Relaxed surfaces of MgPNa (P4/nmm)

Miller indices refer to the conventional cell with roughly a = 4.3 Å, c = 7.0 Å. A slab's termination, or an adsorbate's site, needn't be the most stable one. Unless it was free, the lattice is the bulk crystal's, which may come from another functional.

A (001) slab (4 Mg, 4 Na and 4 P atoms), relaxed in r2SCAN:
12
Lattice="4.3019 0 0 0 4.3019 0 0 0 26.826" pbc="T T F"
Na 3.226 3.226 7.523
P 1.075 1.075 8.502
Mg 3.226 1.075 9.974
Mg 1.075 3.226 9.974
P 3.226 3.226 11.416
Na 1.075 1.075 12.519
Na 3.226 3.226 14.307
P 1.075 1.075 15.41
Mg 3.226 1.075 16.852
Mg 1.075 3.226 16.852
P 3.226 3.226 18.324
Na 1.075 1.075 19.303
